Relaxed structures from a DFT study of W(CO)6 adsorbed on fluorinated α-Al2O3(0001), with 15.3 bridging F per nm²

They can include metastable forms and reference structures, such as a clean host or a free molecule. Learned potentials proposed many of the starting structures, and made any amorphous part.

A slab (Al42C6F42O48W), relaxed in r2SCAN+rVV10 with the first 28 atoms held:
139
Lattice="12.5758 0 0 -6.2879 10.891 0 0 0 27" pbc="T T F"
F 10.91 0.639 5
F 1.387 1.123 5.001
F 3.873 1.349 5.001
F 6.419 2.195 5.001
F 9.472 2.679 5
F -0.618 2.905 5
F 1.928 3.751 5
F 4.981 4.235 5
F 7.466 4.461 5
F -2.563 5.307 5
F 0.489 5.791 5
F 2.975 6.017 5
F 5.521 6.863 5
F -4.002 7.347 5
F -1.516 7.573 5
F 1.03 8.419 5.001
F 4.082 8.903 5
F 6.568 9.129 5
F -3.462 9.975 5
F -0.409 10.459 5
F 2.077 10.684 5
Al 5.391 1.038 5.824
Al 0.899 2.593 5.824
Al 8.984 4.149 5.824
Al 4.492 5.705 5.824
Al 0.001 7.261 5.824
Al -4.49 8.817 5.824
Al 3.594 10.373 5.824
Al 2.696 0.519 6.153
Al 10.78 2.075 6.152
Al 6.289 3.631 6.153
Al 1.797 5.186 6.152
Al -2.694 6.742 6.152
Al 5.391 8.298 6.152
Al 0.899 9.854 6.153
O 4.28 0.076 7.066
O 6.779 0.556 7.066
O 9.605 0.924 7.066
O -0.212 1.632 7.065
O 2.287 2.112 7.066
O 5.114 2.48 7.066
O 7.873 3.188 7.066
O 10.371 3.668 7.066
O 0.622 4.036 7.066
O 3.382 4.744 7.066
O 5.88 5.224 7.066
O 8.707 5.591 7.065
O -1.11 6.3 7.066
O 1.388 6.779 7.065
O 4.215 7.148 7.065
O 6.975 7.856 7.065
O -3.103 8.335 7.066
O -0.276 8.703 7.066
O 2.484 9.412 7.066
O 4.982 9.891 7.066
O -4.767 10.259 7.066
Al 0.001 0 7.88
Al 8.085 1.556 7.882
Al 3.594 3.112 7.882
Al -0.897 4.668 7.881
Al 7.187 6.224 7.88
Al 2.696 7.779 7.88
Al -1.795 9.335 7.882
Al 5.39 1.037 8.425
Al 0.899 2.594 8.425
Al 8.984 4.149 8.425
Al 4.492 5.705 8.425
Al 0 7.261 8.425
Al -4.49 8.816 8.425
Al 3.594 10.373 8.426
O 8.362 0.113 9.242
O 11.19 0.482 9.241
O 1.113 0.961 9.24
O 3.871 1.67 9.241
O 6.698 2.037 9.241
O 9.197 2.517 9.242
O -0.621 3.224 9.242
O 2.206 3.594 9.242
O 4.706 4.073 9.242
O 7.463 4.781 9.24
O -2.286 5.15 9.242
O 0.214 5.629 9.242
O 2.972 6.338 9.241
O 5.798 6.706 9.242
O 8.298 7.184 9.24
O -1.519 7.892 9.242
O 1.308 8.262 9.24
O 3.808 8.741 9.242
O 6.566 9.447 9.242
O -3.184 9.818 9.242
O -0.685 10.296 9.241
Al 2.696 0.52 10.157
Al 10.781 2.074 10.163
Al 6.29 3.63 10.157
Al 1.797 5.188 10.162
Al -2.695 6.742 10.162
Al 5.39 8.298 10.163
Al 0.898 9.853 10.157
Al 0.002 0 10.476
Al 8.087 1.556 10.48
Al 3.593 3.114 10.48
Al -0.897 4.668 10.477
Al 7.186 6.223 10.475
Al 2.695 7.781 10.475
Al -1.797 9.333 10.48
F 7.048 0.4 11.307
F 9.604 1.238 11.306
F -0.482 1.468 11.31
F 2.562 1.955 11.306
F 5.113 2.792 11.307
F 7.599 3.028 11.306
F -1.925 3.512 11.311
F 0.618 4.356 11.311
F 3.11 4.587 11.305
F 6.157 5.066 11.31
F 8.7 5.908 11.309
F -1.385 6.136 11.311
F 1.666 6.627 11.31
F 4.209 7.468 11.312
F 6.7 7.69 11.312
F -2.832 8.179 11.305
F -0.278 9.02 11.306
F 2.208 9.25 11.31
F 5.262 9.736 11.312
F -4.77 10.578 11.31
F -2.278 10.811 11.307
O 7.98 1.548 13.841
O 3.633 3.032 13.836
O -1.761 9.411 13.837
C 7.035 1.362 14.457
C 4.265 2.306 14.453
C -1.453 10.323 14.454
W 5.376 1.033 15.61
C 3.733 0.706 16.79
C 5.91 2.613 16.8
C 0.186 10.667 16.799
O 2.817 0.525 17.449
O 6.207 3.492 17.466
O 0.797 9.968 17.464

A slab (Al42C6F42O48W), relaxed in r2SCAN+rVV10 with the first 28 atoms held:
139
Lattice="12.5758 0 0 -6.2879 10.891 0 0 0 27" pbc="T T F"
F 10.91 0.639 5
F 1.387 1.123 5.001
F 3.873 1.349 5.001
F 6.419 2.195 5.001
F 9.472 2.679 5
F -0.618 2.905 5
F 1.928 3.751 5
F 4.981 4.235 5
F 7.466 4.461 5
F -2.563 5.307 5
F 0.489 5.791 5
F 2.975 6.017 5
F 5.521 6.863 5
F -4.002 7.347 5
F -1.516 7.573 5
F 1.03 8.419 5.001
F 4.082 8.903 5
F 6.568 9.129 5
F -3.462 9.975 5
F -0.409 10.459 5
F 2.077 10.684 5
Al 5.391 1.038 5.824
Al 0.899 2.593 5.824
Al 8.984 4.149 5.824
Al 4.492 5.705 5.824
Al 0.001 7.261 5.824
Al -4.49 8.817 5.824
Al 3.594 10.373 5.824
Al 2.696 0.519 6.153
Al 10.78 2.075 6.153
Al 6.289 3.631 6.153
Al 1.797 5.186 6.152
Al -2.694 6.742 6.152
Al 5.391 8.298 6.152
Al 0.899 9.854 6.153
O 4.28 0.076 7.066
O 6.778 0.556 7.066
O 9.605 0.924 7.066
O -0.212 1.632 7.066
O 2.287 2.112 7.066
O 5.113 2.48 7.066
O 7.873 3.188 7.066
O 10.371 3.668 7.066
O 0.622 4.036 7.066
O 3.381 4.744 7.066
O 5.88 5.224 7.066
O 8.706 5.592 7.066
O -1.11 6.3 7.066
O 1.389 6.779 7.066
O 4.215 7.147 7.066
O 6.975 7.856 7.066
O -3.102 8.335 7.066
O -0.276 8.703 7.066
O 2.483 9.412 7.066
O 4.982 9.891 7.066
O -4.767 10.259 7.066
Al 0.001 0 7.883
Al 8.085 1.556 7.881
Al 3.594 3.112 7.881
Al -0.897 4.668 7.881
Al 7.187 6.224 7.883
Al 2.696 7.779 7.882
Al -1.795 9.335 7.881
Al 5.39 1.038 8.425
Al 0.899 2.593 8.426
Al 8.983 4.15 8.426
Al 4.492 5.704 8.425
Al 0.001 7.261 8.426
Al -4.49 8.817 8.425
Al 3.593 10.373 8.425
O 8.361 0.114 9.241
O 11.188 0.482 9.243
O 1.112 0.961 9.242
O 3.87 1.668 9.242
O 6.697 2.039 9.242
O 9.197 2.518 9.242
O -0.622 3.225 9.241
O 2.206 3.594 9.242
O 4.705 4.072 9.241
O 7.463 4.781 9.242
O -2.285 5.151 9.241
O 0.214 5.628 9.241
O 2.973 6.336 9.243
O 5.8 6.706 9.241
O 8.299 7.186 9.243
O -1.519 7.892 9.242
O 1.308 8.261 9.242
O 3.807 8.74 9.24
O 6.565 9.449 9.24
O -3.182 9.817 9.241
O -0.683 10.296 9.242
Al 2.696 0.518 10.162
Al 10.78 2.076 10.162
Al 6.288 3.631 10.162
Al 1.797 5.186 10.162
Al -2.693 6.742 10.162
Al 5.391 8.298 10.152
Al 0.9 9.855 10.162
Al 0.001 0.002 10.481
Al 8.085 1.558 10.476
Al 3.593 3.111 10.476
Al -0.897 4.668 10.476
Al 7.188 6.223 10.481
Al 2.694 7.779 10.481
Al -1.794 9.335 10.476
F 7.057 0.402 11.311
F 9.599 1.243 11.312
F -0.485 1.473 11.307
F 2.565 1.955 11.311
F 5.107 2.798 11.311
F 7.598 3.026 11.311
F -1.928 3.514 11.31
F 0.617 4.353 11.31
F 3.108 4.579 11.312
F 6.15 5.07 11.306
F 8.705 5.908 11.308
F -1.382 6.137 11.31
F 1.664 6.622 11.307
F 4.216 7.462 11.307
F 6.702 7.7 11.307
F -2.824 8.181 11.312
F -0.279 9.023 11.311
F 2.215 9.255 11.305
F 5.254 9.733 11.307
F -4.769 10.57 11.305
F -2.281 10.803 11.311
O 7.101 6.298 13.863
O 2.776 7.834 13.853
O 6.27 10.815 13.851
C 6.476 7.031 14.479
C 3.72 8.012 14.472
C 5.947 9.91 14.471
W 5.379 8.321 15.631
C 4.815 6.752 16.821
C 7.021 8.626 16.818
C 4.295 9.598 16.811
O 4.5 5.878 17.486
O -4.641 8.795 17.481
O 3.692 10.308 17.472

A slab (Al42C6F42O48W), relaxed in r2SCAN+rVV10 with the first 28 atoms held:
139
Lattice="12.5758 0 0 -6.2879 10.891 0 0 0 27" pbc="T T F"
F 10.91 0.639 5
F 1.387 1.123 5.001
F 3.873 1.349 5.001
F 6.419 2.195 5.001
F 9.472 2.679 5
F -0.618 2.905 5
F 1.928 3.751 5
F 4.981 4.235 5
F 7.466 4.461 5
F -2.563 5.307 5
F 0.489 5.791 5
F 2.975 6.017 5
F 5.521 6.863 5
F -4.002 7.347 5
F -1.516 7.573 5
F 1.03 8.419 5.001
F 4.082 8.903 5
F 6.568 9.129 5
F -3.462 9.975 5
F -0.409 10.459 5
F 2.077 10.684 5
Al 5.391 1.038 5.824
Al 0.899 2.593 5.824
Al 8.984 4.149 5.824
Al 4.492 5.705 5.824
Al 0.001 7.261 5.824
Al -4.49 8.817 5.824
Al 3.594 10.373 5.824
Al 2.696 0.519 6.153
Al 10.78 2.075 6.152
Al 6.289 3.631 6.153
Al 1.797 5.186 6.152
Al -2.694 6.742 6.152
Al 5.391 8.298 6.152
Al 0.899 9.854 6.153
O 4.28 0.076 7.066
O 6.778 0.556 7.066
O 9.605 0.924 7.066
O -0.211 1.632 7.066
O 2.287 2.112 7.066
O 5.114 2.48 7.066
O 7.873 3.188 7.066
O 10.372 3.668 7.066
O 0.622 4.035 7.066
O 3.381 4.744 7.065
O 5.88 5.224 7.066
O 8.707 5.592 7.066
O -1.11 6.3 7.065
O 1.389 6.78 7.066
O 4.215 7.147 7.066
O 6.975 7.856 7.066
O -3.103 8.336 7.065
O -0.276 8.704 7.066
O 2.483 9.411 7.066
O 4.982 9.891 7.066
O -4.768 10.259 7.066
Al 0 0 7.88
Al 8.086 1.556 7.882
Al 3.594 3.112 7.879
Al -0.898 4.668 7.882
Al 7.187 6.223 7.882
Al 2.696 7.779 7.881
Al -1.795 9.335 7.879
Al 5.392 1.037 8.426
Al 0.899 2.594 8.426
Al 8.984 4.149 8.426
Al 4.492 5.706 8.425
Al 0.001 7.26 8.425
Al -4.491 8.816 8.425
Al 3.594 10.372 8.425
O 8.362 0.113 9.241
O 11.188 0.482 9.24
O 1.113 0.962 9.242
O 3.871 1.668 9.242
O 6.697 2.039 9.242
O 9.197 2.517 9.242
O -0.621 3.224 9.242
O 2.206 3.593 9.242
O 4.706 4.073 9.24
O 7.464 4.781 9.242
O -2.285 5.149 9.242
O 0.215 5.628 9.241
O 2.972 6.336 9.242
O 5.799 6.706 9.241
O 8.299 7.184 9.242
O -1.519 7.892 9.24
O 1.308 8.262 9.242
O 3.808 8.74 9.242
O 6.566 9.449 9.243
O -3.185 9.818 9.242
O -0.685 10.296 9.243
Al 2.696 0.519 10.158
Al 10.779 2.075 10.163
Al 6.29 3.631 10.163
Al 1.797 5.186 10.164
Al -2.693 6.741 10.163
Al 5.391 8.297 10.164
Al 0.9 9.854 10.164
Al 12.574 0 10.473
Al 8.084 1.556 10.478
Al 3.596 3.114 10.473
Al -0.897 4.666 10.478
Al 7.188 6.225 10.478
Al 2.696 7.779 10.476
Al -1.794 9.333 10.473
F 7.057 0.399 11.308
F 9.599 1.241 11.31
F -0.488 1.467 11.309
F 2.576 1.954 11.314
F 5.108 2.802 11.309
F 7.599 3.025 11.311
F -1.927 3.512 11.311
F 0.619 4.355 11.308
F 3.108 4.579 11.312
F 6.158 5.07 11.31
F 8.703 5.91 11.311
F -1.382 6.136 11.31
F 1.667 6.625 11.311
F 4.21 7.466 11.311
F 6.7 7.693 11.308
F -2.821 8.179 11.308
F -0.282 9.022 11.312
F 2.21 9.247 11.311
F 5.261 9.737 11.312
F -4.775 10.588 11.315
F -2.289 10.796 11.315
O 5.334 1.067 13.722
O 0.921 2.492 13.733
O -4.399 8.855 13.73
C 4.382 0.865 14.321
C 1.576 1.769 14.329
C -4.094 9.78 14.327
W 2.722 0.508 15.47
C 1.098 0.156 16.665
C 3.234 2.098 16.653
C -2.441 10.168 16.657
O 3.519 2.984 17.316
O -1.814 9.484 17.324
O -6.093 10.85 17.336
